Relaxed point defects in Cu2MoS4 (I-42m)

Each is one defect in a periodic cell, named by the atoms that it adds and removes. Nearby atoms may have rearranged, and its site needn't be the most stable one. Unless it was free, the lattice is the bulk crystal's, which may come from another functional.

Zn in place of one Mo atom (Cu16Mo7S32Zn, charge -2), loosely relaxed in r2SCAN+rVV10:
56
Lattice="-10.7349 0 0 0 -10.7349 0 -5.3674 -5.3674 10.0857" pbc="T T T"
S -9.481 -3.983 1.138
S -6.758 -1.257 1.142
S -4.033 -9.474 1.159
S -6.683 -6.651 1.218
S -1.265 -6.706 1.157
S -4.095 -4.063 1.225
Zn -10.809 -10.666 1.284
S -9.213 -9.19 1.482
S -1.544 -1.531 1.484
S -6.742 -9.321 3.75
S -3.952 -6.774 3.739
S -9.319 -12.151 3.755
S -3.969 -12.171 3.752
S -12.115 -9.346 3.758
S -9.315 -6.741 3.768
S -12.125 -4.006 3.775
S -6.753 -3.977 3.756
Cu -2.681 -10.751 5.023
Cu -8.024 -10.738 5.025
Mo -13.409 -8.064 5.041
Cu -10.721 -8.045 5.04
Mo -8.029 -8.043 5.045
Cu -5.347 -8.05 5.041
Cu -10.717 -2.708 5.048
Mo -8.031 -13.424 5.055
Cu -13.413 -5.391 5.061
Cu -8.028 -5.363 5.068
Mo -13.413 -2.71 5.051
Cu -5.356 -2.704 5.056
S -12.115 -12.135 6.318
S -6.739 -12.13 6.332
S -9.327 -9.351 6.313
S -3.966 -9.354 6.323
S -12.129 -6.784 6.346
S -6.738 -6.768 6.343
S -3.963 -3.992 6.347
S -9.311 -3.973 6.357
S -12.052 -14.784 8.724
S -14.817 -12.009 8.714
S -9.462 -12.009 8.74
S -12.024 -9.451 8.72
S -6.694 -9.415 8.727
S -9.462 -6.667 8.724
S -15.365 -6.106 8.849
S -6.144 -15.331 8.861
Cu -10.738 -13.416 10.018
Cu -13.436 -10.706 10.003
Mo -10.748 -10.729 10.034
Cu -8.06 -10.734 10.022
Mo -5.381 -10.714 9.98
Cu -10.771 -8.043 10.01
Mo -10.759 -5.362 9.982
Cu -13.516 -15.942 10.06
Cu -15.958 -13.461 10.061
Cu -5.524 -7.958 10.057
Cu -8.008 -5.525 10.071

Zn in place of one Mo atom (Cu16Mo7S32Zn, atomic moments summing to 1.5 μB), relaxed in r2SCAN+rVV10:
56
Lattice="-10.7349 0 0 0 -10.7349 0 -5.3674 -5.3674 10.0857" pbc="T T T"
Cu -2.604 -10.607 0.048
Cu -0.131 -8.136 0.047
Cu -10.587 -2.64 0.047
Cu -8.103 -0.151 0.049
Mo -5.357 -10.743 0.112
Cu -5.38 -8.062 0.072
Mo -10.73 -5.384 0.11
Cu -8.048 -5.392 0.078
Mo -5.362 -5.377 0.07
Cu -2.676 -5.359 0.066
Cu -5.347 -2.691 0.075
S -10.006 -10.033 1.122
S -0.708 -0.735 1.125
S -4.062 -9.431 1.366
S -6.644 -6.66 1.368
S -1.309 -6.678 1.362
S -9.426 -4.092 1.377
S -4.076 -4.094 1.364
S -6.649 -1.315 1.376
S -3.972 -6.758 3.742
S -9.366 -12.1 3.802
S -3.972 -12.118 3.772
S -12.119 -9.345 3.767
S -6.786 -9.326 3.774
S -9.345 -6.762 3.768
S -12.143 -3.941 3.771
S -6.794 -3.938 3.778
Cu -5.366 -8.039 5.039
Mo -2.679 -8.049 5.028
Cu -2.691 -5.361 5.039
Cu -10.759 -13.398 5.076
Mo -8.075 -13.392 5.082
Cu -5.386 -13.389 5.058
Mo -2.697 -13.406 5.067
Cu -13.417 -10.731 5.065
Cu -8.065 -10.709 5.079
Cu -10.732 -8.046 5.064
Mo -8.058 -8.036 5.067
Cu -8.079 -5.346 5.054
S -3.964 -9.314 6.336
S -12.149 -6.763 6.334
S -6.745 -6.725 6.325
S -4.004 -3.985 6.329
S -12.157 -12.129 6.377
S -6.777 -12.101 6.356
S -9.336 -9.308 6.377
S -9.369 -3.956 6.352
Zn -5.355 -5.411 8.28
S -6.862 -14.613 8.668
S -14.562 -6.912 8.689
S -12.081 -14.863 8.93
S -14.842 -12.105 8.94
S -9.45 -12.027 8.864
S -12.015 -9.46 8.864
S -6.608 -9.395 8.925
S -9.371 -6.629 8.939

Zn in place of one Mo atom (Cu16Mo7S32Zn, charge +2, atomic moments summing to 3.1 μB), loosely relaxed in r2SCAN+rVV10:
56
Lattice="-10.7349 0 0 0 -10.7349 0 -5.3674 -5.3674 10.0857" pbc="T T T"
Cu -2.625 -10.631 0.014
Cu -0.105 -8.11 0.018
Cu -10.645 -2.601 0.025
Cu -8.134 -0.087 0.026
Mo -5.378 -10.729 0.084
Cu -5.382 -8.045 0.076
Mo -10.741 -5.357 0.084
Cu -8.057 -5.363 0.082
Mo -5.375 -5.361 0.082
Cu -2.69 -5.351 0.076
Cu -5.372 -2.678 0.082
S -10.011 -9.979 0.994
S -0.757 -0.725 0.993
S -4.064 -9.43 1.339
S -1.305 -6.668 1.34
S -9.447 -4.047 1.347
S -6.688 -1.288 1.347
S -6.662 -6.646 1.373
S -4.09 -4.074 1.374
S -3.931 -6.807 3.747
S -9.356 -12.116 3.838
S -3.95 -12.127 3.802
S -12.075 -9.396 3.849
S -6.783 -9.354 3.8
S -9.341 -6.785 3.803
S -12.118 -3.952 3.798
S -6.793 -3.942 3.782
Cu -5.344 -8.073 5.034
Cu -13.401 -5.391 5.031
Mo -13.418 -13.43 5.093
Cu -10.745 -13.417 5.121
Mo -8.061 -13.411 5.106
Cu -5.377 -13.403 5.057
Cu -13.408 -10.756 5.12
Cu -8.055 -10.726 5.12
Mo -13.396 -8.075 5.072
Cu -10.715 -8.061 5.118
Mo -8.04 -8.053 5.093
Cu -8.064 -5.359 5.057
S -6.701 -6.723 6.32
S -4.014 -4.034 6.318
S -12.154 -12.164 6.417
S -6.749 -12.133 6.389
S -9.308 -9.317 6.416
S -3.97 -9.334 6.372
S -12.137 -6.764 6.37
S -9.338 -3.989 6.388
Zn -5.365 -5.371 7.981
S -6.864 -14.605 8.721
S -14.603 -6.865 8.723
S -12.083 -14.821 8.914
S -14.832 -12.061 8.919
S -9.459 -12.01 8.873
S -12.021 -9.45 8.863
S -6.648 -9.387 8.914
S -9.41 -6.639 8.918

Zn in place of one Mo atom (Cu16Mo7S32Zn, charge -1, atomic moments summing to 0.8 μB), relaxed in r2SCAN+rVV10:
56
Lattice="-10.7349 0 0 0 -10.7349 0 -5.3674 -5.3674 10.0857" pbc="T T T"
S -4.022 -9.476 1.146
S -1.256 -6.714 1.147
S -9.483 -3.987 1.131
S -6.746 -1.252 1.132
S -6.67 -6.645 1.226
S -4.087 -4.063 1.225
S -9.204 -9.188 1.442
S -1.547 -1.525 1.44
Zn -10.768 -10.698 1.575
S -9.329 -12.142 3.748
S -3.96 -6.777 3.728
S -6.76 -3.977 3.747
S -3.981 -12.156 3.753
S -12.118 -9.352 3.758
S -6.747 -9.328 3.756
S -9.316 -6.753 3.757
S -12.139 -3.99 3.757
Cu -8.034 -10.741 5.031
Cu -2.693 -10.746 5.03
Mo -2.68 -8.056 5.034
Cu -10.726 -8.044 5.033
Mo -8.036 -8.048 5.044
Cu -5.353 -8.047 5.039
Cu -2.687 -5.384 5.037
Cu -10.729 -2.702 5.034
Mo -8.041 -2.694 5.042
Cu -5.367 -2.7 5.05
Mo -2.687 -2.701 5.042
Cu -8.036 -5.367 5.055
S -12.123 -12.135 6.314
S -6.757 -12.141 6.332
S -9.335 -9.349 6.315
S -3.965 -9.34 6.326
S -12.133 -6.772 6.328
S -6.746 -6.765 6.336
S -9.327 -3.976 6.337
S -3.971 -3.99 6.332
S -12.041 -14.773 8.718
S -14.796 -12.014 8.714
S -9.461 -12.009 8.738
S -12.017 -9.451 8.718
S -6.698 -9.431 8.718
S -9.455 -6.671 8.713
S -6.108 -15.358 8.932
S -15.382 -6.088 8.943
Cu -13.501 -15.93 10.034
Cu -15.947 -13.475 10.04
Cu -10.732 -13.414 10.021
Cu -13.427 -10.705 10.007
Mo -10.742 -10.727 10.034
Cu -8.055 -10.74 10.022
Mo -5.373 -10.722 9.971
Cu -10.762 -8.041 10.006
Cu -5.543 -7.968 10.034
Cu -7.995 -5.514 10.036
Mo -10.748 -5.36 9.971

Zn in place of one Mo atom (Cu16Mo7S32Zn, charge +1, atomic moments summing to 2.3 μB), relaxed in r2SCAN+rVV10:
56
Lattice="-10.7349 0 0 0 -10.7349 0 -5.3674 -5.3674 10.0857" pbc="T T T"
S -9.478 -4.003 1.149
S -4.035 -9.472 1.159
S -1.258 -6.695 1.16
S -6.662 -6.64 1.219
S -4.091 -4.07 1.22
S -6.727 -1.252 1.151
S -9.234 -9.216 1.39
S -1.512 -1.495 1.391
Zn -10.776 -10.687 1.974
S -3.972 -12.141 3.727
S -6.757 -9.347 3.735
S -9.334 -6.768 3.73
S -3.938 -6.799 3.684
S -12.128 -3.983 3.734
S -6.784 -3.955 3.697
S -9.368 -12.105 3.759
S -12.076 -9.396 3.781
Cu -2.698 -10.758 5.045
Cu -8.038 -10.731 5.043
Cu -5.347 -8.05 4.994
Mo -2.673 -8.065 5.009
Cu -10.715 -8.043 5.05
Mo -8.031 -8.044 5.021
Cu -8.042 -5.361 4.999
Cu -2.689 -5.391 4.996
Cu -10.743 -2.701 5.041
Mo -8.052 -2.686 5.011
Cu -5.378 -2.696 4.999
Mo -2.695 -2.708 5.018
S -12.151 -12.164 6.328
S -6.756 -12.152 6.305
S -9.309 -9.323 6.332
S -3.97 -9.329 6.305
S -12.145 -6.769 6.307
S -6.727 -6.739 6.276
S -9.322 -3.982 6.304
S -3.999 -4.01 6.276
S -12.042 -14.783 8.715
S -14.803 -12.015 8.714
S -9.452 -12.014 8.725
S -12.018 -9.446 8.705
S -6.685 -9.423 8.717
S -9.45 -6.663 8.715
S -6.102 -15.363 9.054
S -15.385 -6.08 9.061
Cu -10.733 -13.412 10.014
Cu -13.422 -10.709 10.001
Mo -10.739 -10.727 10.013
Cu -8.054 -10.735 10.015
Mo -5.372 -10.718 9.975
Cu -10.755 -8.043 10.004
Mo -10.747 -5.359 9.975
Cu -13.491 -15.956 10.051
Cu -15.968 -13.464 10.053
Cu -5.51 -7.975 10.05
Cu -8 -5.497 10.053

Zn in place of one Mo atom (Cu16Mo7S32Zn, charge +3, atomic moments summing to 2.3 μB), loosely relaxed in r2SCAN+rVV10:
56
Lattice="-10.7349 0 0 0 -10.7349 0 -5.3674 -5.3674 10.0857" pbc="T T T"
Cu -2.622 -10.619 0.025
Cu -0.116 -8.111 0.027
Cu -10.641 -2.599 0.02
Cu -8.134 -0.093 0.021
Mo -5.38 -10.731 0.076
Cu -5.383 -8.046 0.079
Mo -10.738 -5.353 0.076
Cu -8.056 -5.373 0.081
Mo -5.374 -5.36 0.091
Cu -2.688 -5.349 0.079
Cu -5.359 -2.678 0.08
S -10.03 -9.987 0.96
S -0.747 -0.704 0.959
S -4.067 -9.431 1.335
S -1.303 -6.664 1.337
S -9.438 -4.038 1.329
S -6.694 -1.296 1.329
S -6.662 -6.648 1.376
S -4.088 -4.072 1.377
S -3.932 -6.806 3.739
S -3.949 -12.122 3.813
S -6.786 -9.361 3.807
S -9.346 -6.787 3.813
S -12.114 -3.948 3.804
S -6.794 -3.942 3.786
S -9.356 -12.119 3.854
S -12.069 -9.402 3.865
Cu -5.344 -8.074 5.026
Cu -13.401 -5.391 5.023
Mo -13.418 -13.43 5.101
Cu -10.743 -13.424 5.132
Mo -8.058 -13.415 5.116
Cu -5.375 -13.406 5.056
Cu -13.407 -10.756 5.134
Cu -8.051 -10.731 5.131
Mo -13.4 -8.071 5.065
Cu -10.714 -8.063 5.132
Mo -8.04 -8.055 5.101
Cu -8.062 -5.362 5.056
S -6.694 -6.719 6.311
S -4.02 -4.043 6.31
S -12.152 -12.165 6.425
S -6.742 -12.14 6.399
S -9.307 -9.32 6.424
S -3.973 -9.317 6.377
S -12.154 -6.76 6.374
S -9.333 -3.997 6.398
Zn -5.375 -5.365 7.954
S -6.879 -14.589 8.706
S -14.607 -6.861 8.716
S -12.081 -14.818 8.911
S -14.833 -12.064 8.918
S -9.456 -12.012 8.885
S -12.014 -9.455 8.865
S -6.651 -9.387 8.911
S -9.404 -6.636 8.918

Zn in place of one Mo atom (Cu16Mo7S32Zn, charge +2, atomic moments summing to 3.1 μB), loosely relaxed in HSE06:
56
Lattice="-10.7349 0 0 0 -10.7349 0 -5.3674 -5.3674 10.0857" pbc="T T T"
Cu -2.622 -10.646 0.036
Cu -0.089 -8.113 0.037
Cu -10.664 -2.601 0.041
Cu -8.134 -0.069 0.043
Mo -5.378 -10.729 0.082
Cu -5.382 -8.045 0.075
Mo -10.74 -5.358 0.083
Cu -8.055 -5.364 0.075
Mo -5.373 -5.362 0.074
Cu -2.689 -5.352 0.075
Cu -5.371 -2.68 0.075
S -10.021 -9.995 0.996
S -0.74 -0.715 0.995
S -4.104 -9.459 1.36
S -6.634 -6.621 1.375
S -1.276 -6.63 1.36
S -9.469 -4.084 1.359
S -4.114 -4.101 1.375
S -6.651 -1.266 1.359
S -3.905 -6.833 3.738
S -3.924 -12.155 3.79
S -9.337 -12.133 3.828
S -12.105 -9.365 3.837
S -6.81 -9.326 3.791
S -9.315 -6.812 3.79
S -12.146 -3.926 3.79
S -6.822 -3.914 3.764
Cu -5.38 -13.404 5.049
Cu -5.343 -8.072 5.032
Cu -13.402 -5.393 5.03
Cu -8.066 -5.356 5.049
Mo -13.423 -13.433 5.09
Cu -10.744 -13.417 5.118
Mo -8.062 -13.408 5.097
Cu -13.41 -10.756 5.117
Cu -8.053 -10.727 5.118
Mo -13.397 -8.074 5.075
Cu -10.715 -8.058 5.116
Mo -8.038 -8.049 5.09
S -6.717 -6.734 6.32
S -4.003 -4.019 6.32
S -12.183 -12.193 6.416
S -6.776 -12.162 6.391
S -9.279 -9.288 6.416
S -3.947 -9.311 6.379
S -12.161 -6.788 6.377
S -9.309 -3.96 6.39
Zn -5.365 -5.373 7.938
S -6.849 -14.62 8.776
S -14.614 -6.855 8.779
S -12.047 -14.841 8.898
S -14.855 -12.029 8.904
S -9.479 -11.99 8.866
S -12 -9.47 8.854
S -6.628 -9.423 8.898
S -9.442 -6.614 8.903

Zn in place of one Mo atom (Cu16Mo7S32Zn, charge +1, atomic moments summing to 2.3 μB), loosely relaxed in HSE06:
56
Lattice="-10.7349 0 0 0 -10.7349 0 -5.3674 -5.3674 10.0857" pbc="T T T"
S -6.678 -1.249 1.148
S -4.048 -9.515 1.183
S -1.247 -6.661 1.156
S -6.635 -6.621 1.231
S -4.103 -4.093 1.22
S -9.513 -4.026 1.172
S -9.26 -9.244 1.292
S -1.517 -1.53 1.411
Zn -10.793 -10.73 2.014
S -3.944 -12.177 3.728
S -6.793 -9.321 3.718
S -9.316 -6.79 3.713
S -3.914 -6.818 3.69
S -12.165 -3.958 3.746
S -6.813 -3.918 3.698
S -9.354 -12.117 3.763
S -12.103 -9.369 3.78
Cu -2.702 -10.759 5.049
Cu -5.354 -8.05 4.984
Mo -2.677 -8.064 5.016
Mo -8.036 -8.04 5.01
Cu -8.046 -5.359 4.987
Cu -2.698 -5.388 5.01
Cu -10.748 -2.698 5.05
Mo -8.058 -2.68 5.017
Cu -5.378 -2.696 5.006
Mo -2.699 -2.709 5.038
Cu -8.037 -10.725 5.051
Cu -10.718 -8.032 5.052
S -12.177 -12.182 6.344
S -6.784 -12.178 6.318
S -9.283 -9.287 6.336
S -3.956 -9.303 6.308
S -12.178 -6.793 6.321
S -6.755 -6.761 6.27
S -9.298 -3.96 6.308
S -3.98 -3.984 6.301
S -11.987 -14.801 8.71
S -14.817 -11.964 8.707
S -9.477 -11.991 8.726
S -11.99 -9.473 8.708
S -6.646 -9.453 8.693
S -9.467 -6.628 8.694
S -6.081 -15.342 9.034
S -15.386 -6.05 9.052
Cu -13.49 -15.988 10.016
Cu -15.992 -13.472 10.01
Cu -10.713 -13.415 10.038
Cu -13.419 -10.695 10.025
Mo -10.735 -10.73 10.022
Cu -8.053 -10.725 10.004
Mo -5.37 -10.71 9.978
Cu -10.734 -8.048 9.991
Cu -5.51 -7.969 10.043
Mo -10.725 -5.363 9.977
Cu -7.991 -5.509 10.06

Zn in place of one Mo atom (Cu16Mo7S32Zn, atomic moments summing to 1.5 μB), loosely relaxed in HSE06:
56
Lattice="-10.7349 0 0 0 -10.7349 0 -5.3674 -5.3674 10.0857" pbc="T T T"
Mo -5.358 -10.743 0.114
Cu -2.615 -10.604 0.054
Cu -5.382 -8.062 0.067
Cu -0.134 -8.126 0.054
Mo -10.73 -5.382 0.113
Cu -8.048 -5.39 0.074
Mo -5.363 -5.374 0.066
Cu -2.675 -5.356 0.063
Cu -5.349 -2.69 0.072
Cu -10.586 -2.648 0.052
Cu -8.094 -0.152 0.054
S -10.024 -10.051 1.132
S -0.692 -0.719 1.136
S -4.102 -9.456 1.382
S -6.619 -6.634 1.368
S -1.284 -6.639 1.379
S -9.45 -4.127 1.392
S -4.101 -4.116 1.365
S -6.614 -1.289 1.392
S -3.945 -6.786 3.738
S -9.339 -12.127 3.796
S -3.947 -12.14 3.764
S -12.147 -9.318 3.759
S -6.813 -9.305 3.771
S -9.324 -6.788 3.761
S -12.164 -3.915 3.768
S -6.818 -3.914 3.775
Mo -2.679 -8.05 5.031
Cu -5.365 -8.044 5.037
Cu -2.687 -5.364 5.036
Cu -10.754 -13.4 5.077
Mo -8.073 -13.396 5.08
Cu -5.385 -13.386 5.055
Mo -2.696 -13.407 5.059
Cu -13.419 -10.729 5.062
Cu -8.066 -10.713 5.079
Cu -10.734 -8.046 5.061
Mo -8.058 -8.036 5.06
Cu -8.081 -5.347 5.051
S -3.937 -9.291 6.342
S -12.172 -6.792 6.341
S -6.772 -6.755 6.323
S -3.974 -3.957 6.325
S -12.184 -12.155 6.372
S -6.805 -12.13 6.361
S -9.31 -9.281 6.373
S -9.34 -3.93 6.358
Zn -5.353 -5.41 8.287
S -6.852 -14.621 8.676
S -14.567 -6.906 8.694
S -12.049 -14.892 8.918
S -14.873 -12.07 8.931
S -9.474 -12.001 8.861
S -11.993 -9.481 8.857
S -6.579 -9.426 8.914
S -9.406 -6.598 8.929

Zn in place of one Mo atom (Cu16Mo7S32Zn, charge -1, atomic moments summing to 0.7 μB), relaxed in HSE06:
56
Lattice="-10.7349 0 0 0 -10.7349 0 -5.3674 -5.3674 10.0857" pbc="T T T"
S -9.512 -4.019 1.135
S -6.714 -1.224 1.136
S -4.051 -9.507 1.15
S -1.226 -6.684 1.151
S -6.645 -6.621 1.229
S -4.11 -4.09 1.229
S -9.211 -9.196 1.453
S -1.538 -1.519 1.451
Zn -10.765 -10.702 1.582
S -3.955 -12.183 3.746
S -9.289 -6.779 3.749
S -3.936 -6.799 3.732
S -9.3 -12.171 3.751
S -12.15 -9.32 3.763
S -6.774 -9.299 3.751
S -12.168 -3.963 3.752
S -6.786 -3.95 3.753
Cu -8.032 -10.739 5.032
Cu -2.698 -10.746 5.032
Mo -2.682 -8.054 5.041
Cu -10.726 -8.038 5.034
Mo -8.038 -8.049 5.041
Cu -5.357 -8.047 5.042
Cu -2.688 -5.379 5.041
Cu -10.73 -2.704 5.034
Mo -8.042 -2.693 5.048
Mo -2.686 -2.698 5.039
Cu -8.038 -5.371 5.055
Cu -5.364 -2.697 5.051
S -12.15 -12.161 6.317
S -6.779 -12.166 6.337
S -9.31 -9.322 6.318
S -3.944 -9.313 6.333
S -12.159 -6.793 6.334
S -6.778 -6.794 6.342
S -9.302 -3.954 6.34
S -3.942 -3.958 6.34
S -12.004 -14.797 8.703
S -14.818 -11.977 8.701
S -9.484 -11.986 8.739
S -11.993 -9.475 8.716
S -6.674 -9.467 8.702
S -9.491 -6.65 8.7
S -6.091 -15.376 8.916
S -15.4 -6.07 8.925
Cu -13.496 -15.922 10.031
Cu -15.936 -13.471 10.036
Cu -10.731 -13.415 10.025
Cu -13.425 -10.705 10.01
Mo -10.74 -10.728 10.034
Cu -8.053 -10.741 10.025
Mo -5.373 -10.722 9.966
Cu -10.761 -8.044 10.01
Cu -5.551 -7.973 10.029
Cu -7.998 -5.527 10.032
Mo -10.747 -5.361 9.966

Zn in place of one Mo atom (Cu16Mo7S32Zn, charge -2), relaxed in HSE06:
56
Lattice="-10.7349 0 0 0 -10.7349 0 -5.3674 -5.3674 10.0857" pbc="T T T"
S -9.506 -4.011 1.142
S -6.729 -1.231 1.145
S -4.061 -9.504 1.164
S -1.237 -6.678 1.161
S -6.653 -6.626 1.223
S -4.118 -4.09 1.229
Zn -10.797 -10.676 1.278
S -9.216 -9.193 1.5
S -1.54 -1.528 1.501
S -3.948 -12.198 3.747
S -6.767 -9.289 3.747
S -3.929 -6.798 3.742
S -9.293 -12.177 3.753
S -12.147 -9.316 3.757
S -9.285 -6.765 3.762
S -12.158 -3.979 3.769
S -6.78 -3.951 3.762
Cu -2.687 -10.752 5.022
Cu -8.025 -10.734 5.023
Mo -13.41 -8.062 5.045
Cu -10.72 -8.041 5.036
Mo -8.029 -8.042 5.044
Cu -5.35 -8.048 5.046
Mo -13.416 -2.708 5.049
Cu -10.721 -2.707 5.045
Mo -8.034 -13.422 5.057
Cu -13.416 -5.387 5.064
Cu -8.029 -5.366 5.073
Cu -5.356 -2.702 5.061
S -12.144 -12.161 6.322
S -6.767 -12.154 6.336
S -9.301 -9.321 6.318
S -3.94 -9.327 6.329
S -12.155 -6.808 6.349
S -6.769 -6.798 6.353
S -3.935 -3.96 6.357
S -9.29 -3.947 6.358
S -12.018 -14.81 8.714
S -14.837 -11.978 8.709
S -9.487 -11.986 8.741
S -11.998 -9.476 8.717
S -6.668 -9.451 8.716
S -9.494 -6.643 8.715
S -6.127 -15.348 8.833
S -15.375 -6.095 8.816
Cu -10.737 -13.418 10.022
Cu -13.432 -10.705 10.008
Mo -10.747 -10.729 10.034
Cu -8.059 -10.735 10.024
Mo -5.378 -10.714 9.982
Cu -10.771 -8.044 10.014
Mo -10.758 -5.364 9.984
Cu -13.515 -15.936 10.055
Cu -15.95 -13.465 10.058
Cu -5.532 -7.96 10.051
Cu -8.006 -5.53 10.065

Zn in place of one Mo atom (Cu16Mo7S32Zn, charge -4), relaxed in HSE06:
56
Lattice="-10.7349 0 0 0 -10.7349 0 -5.3674 -5.3674 10.0857" pbc="T T T"
Zn -10.726 -10.738 0.013
Mo -5.369 -10.734 0.004
Cu -2.644 -10.733 0.004
Cu -10.732 -8.087 0.004
Cu -5.379 -8.054 0.004
Cu -8.055 -5.36 0.009
Mo -5.37 -5.365 0.017
Cu -2.682 -5.363 0.004
Mo -0.002 -5.366 0.004
Cu -5.367 -2.68 0.007
Cu -0.005 -2.647 0.006
Cu -8.089 -0.014 0.001
S -4.092 -9.474 1.286
S -6.645 -6.637 1.294
S -1.258 -6.646 1.286
S -9.482 -4.084 1.287
S -4.095 -4.092 1.293
S -6.648 -1.258 1.286
S -9.346 -9.363 1.367
S -1.376 -1.384 1.369
S -3.937 -12.2 3.749
S -9.347 -12.123 3.716
S -12.137 -9.334 3.685
S -9.271 -6.796 3.749
S -3.949 -6.786 3.726
S -6.8 -3.935 3.725
S -6.793 -9.27 3.763
S -12.2 -3.943 3.764
Cu -10.754 -13.403 5.019
Mo -8.076 -13.394 5.003
Cu -8.067 -10.716 5.019
Cu -2.663 -10.75 5.004
Cu -10.721 -8.071 5.004
Mo -2.661 -8.074 4.983
Mo -8.029 -8.027 5.086
Cu -5.349 -8.027 5.071
Cu -8.031 -5.352 5.057
Cu -2.709 -5.386 5.072
Cu -5.384 -2.704 5.057
Mo -2.709 -2.707 5.088
S -12.157 -12.154 6.35
S -6.823 -12.159 6.324
S -9.317 -9.312 6.349
S -3.899 -9.305 6.321
S -12.166 -6.835 6.322
S -9.311 -3.913 6.324
S -6.764 -6.759 6.378
S -3.977 -3.972 6.38
S -6.734 -14.734 8.719
S -14.723 -6.754 8.726
S -12.017 -14.846 8.805
S -14.844 -12.003 8.806
S -9.476 -11.997 8.814
S -12 -9.468 8.809
S -6.629 -9.455 8.806
S -9.464 -6.623 8.806

Zn in place of one Mo atom (Cu16Mo7S32Zn, charge -3, atomic moments summing to 0.7 μB), loosely relaxed in HSE06:
56
Lattice="-10.7349 0 0 0 -10.7349 0 -5.3674 -5.3674 10.0857" pbc="T T T"
Mo -5.357 -10.738 0.039
Cu -2.607 -10.697 0.012
Cu -5.37 -8.058 0.017
Cu -0.038 -8.128 0.011
Mo -10.731 -5.378 0.04
Cu -8.051 -5.373 0.031
Mo -5.365 -5.37 0.022
Cu -2.676 -5.364 0.019
Cu -5.36 -2.683 0.031
Cu -10.684 -2.635 0.026
Cu -8.101 -0.052 0.024
S -9.578 -9.603 1.344
S -4.085 -9.465 1.311
S -6.631 -6.641 1.313
S -1.27 -6.65 1.311
S -9.468 -4.114 1.331
S -4.095 -4.105 1.315
S -6.622 -1.266 1.33
S -1.131 -1.157 1.345
S -9.33 -12.142 3.718
S -12.165 -9.307 3.687
S -3.97 -12.174 3.751
S -6.784 -9.284 3.758
S -9.297 -6.766 3.75
S -3.969 -6.766 3.761
S -12.186 -3.951 3.758
S -6.793 -3.942 3.782
Mo -8.077 -13.394 5.045
Cu -8.068 -10.718 5.011
Cu -2.684 -10.734 4.995
Cu -10.737 -8.053 4.994
Mo -2.677 -8.059 5.005
Cu -10.753 -2.668 5.012
Cu -5.385 -13.409 5.088
Mo -2.703 -13.422 5.057
Mo -8.048 -8.033 5.057
Cu -5.366 -8.035 5.082
Cu -13.436 -5.37 5.082
Cu -8.061 -5.352 5.088
S -12.159 -12.136 6.32
S -6.827 -12.125 6.343
S -9.334 -9.313 6.319
S -3.913 -9.312 6.328
S -12.158 -6.823 6.328
S -9.345 -3.909 6.343
S -6.798 -6.783 6.378
S -3.954 -3.938 6.378
S -6.812 -14.658 8.62
S -14.606 -6.865 8.667
S -12.029 -14.861 8.848
S -9.47 -11.999 8.818
S -12.003 -9.466 8.826
S -6.609 -9.44 8.849
S -14.847 -12.038 8.854
S -9.431 -6.623 8.855
Zn -5.348 -5.388 9.585

Zn in place of one Mo atom (Cu16Mo7S32Zn, charge +3, atomic moments summing to 0.8 μB), relaxed in HSE06:
56
Lattice="-10.7349 0 0 0 -10.7349 0 -5.3674 -5.3674 10.0857" pbc="T T T"
Cu -10.659 -2.603 0.048
Mo -5.372 -10.725 0.083
Cu -2.611 -10.632 0.063
Cu -0.091 -8.129 0.058
Cu -5.38 -8.042 0.07
Mo -10.744 -5.368 0.085
Cu -8.055 -5.363 0.073
Mo -5.373 -5.36 0.059
Cu -2.691 -5.353 0.066
Cu -5.363 -2.678 0.07
Cu -8.135 -0.068 0.054
S -10.018 -10.011 1.033
S -0.719 -0.719 1.023
S -4.111 -9.45 1.372
S -6.636 -6.616 1.364
S -1.291 -6.634 1.361
S -9.471 -4.089 1.359
S -4.115 -4.099 1.362
S -6.648 -1.271 1.353
S -3.903 -6.837 3.735
S -6.834 -3.902 3.724
S -3.909 -12.154 3.769
S -9.355 -12.117 3.827
S -12.115 -9.358 3.832
S -6.814 -9.329 3.788
S -9.314 -6.828 3.764
S -12.145 -3.919 3.78
Cu -5.344 -8.084 5.036
Cu -13.391 -5.392 5.027
Cu -8.066 -5.357 5.014
Cu -5.382 -2.673 5.016
Mo -13.43 -13.436 5.083
Cu -10.748 -13.423 5.132
Mo -8.07 -13.402 5.073
Cu -13.406 -10.759 5.129
Cu -8.055 -10.724 5.134
Mo -13.4 -8.069 5.079
Cu -10.712 -8.066 5.122
Mo -8.035 -8.041 5.084
S -6.725 -6.723 6.308
S -4.013 -4.015 6.305
S -12.206 -12.21 6.436
S -6.787 -12.168 6.375
S -9.265 -9.264 6.433
S -3.938 -9.3 6.395
S -12.166 -6.792 6.387
S -9.301 -3.952 6.376
Zn -5.364 -5.371 7.977
S -6.842 -14.626 8.785
S -12.002 -9.463 8.845
S -14.611 -6.856 8.792
S -12.047 -14.839 8.903
S -14.855 -12.05 8.918
S -9.475 -11.994 8.856
S -6.624 -9.426 8.9
S -9.421 -6.603 8.912
